Relaxed structures from a DFT study of a free-standing (001) film of 5 cation layers cut from monoclinic (P21/c) HfO2; bare

They can include metastable forms, forms that only their symmetry keeps from distorting, and reference structures, such as a clean host or a free molecule. Many lattices were held, and may come from another functional. Learned potentials proposed many of the starting structures, and made any amorphous part.

A film (10 Hf and 20 O atoms), relaxed in r2SCAN+rVV10:
30
Lattice="5.0868 0 0 0 5.1829 0 0 0 26.6" pbc="T T F"
O 4.04 1.522 7.016
O 1.268 4.176 7.335
Hf 2.813 0.249 7.922
Hf 0.091 2.785 8.154
O 1.575 1.548 8.68
O 3.605 3.89 9.061
O 3.948 1.228 9.588
O 0.837 3.552 10.062
Hf 2.478 2.383 10.485
Hf 4.731 4.965 10.857
O 1.262 0.974 11.269
O 3.163 3.883 11.792
O 3.602 1.348 12.168
O 0.415 4.243 12.714
Hf 2.063 0.237 13.1
Hf 4.29 2.828 13.5
O 0.852 1.652 13.886
O 2.751 3.939 14.431
O 3.19 1.291 14.808
O 0.004 3.565 15.332
Hf 1.622 2.373 15.743
Hf 3.875 4.974 16.115
O 0.429 0.96 16.538
O 2.405 3.82 17.012
O 2.748 1.299 17.539
O 4.777 4.141 17.921
Hf 1.175 0.194 18.446
Hf 3.538 2.842 18.678
O 5.085 1.585 19.263
O 2.311 4.114 19.584
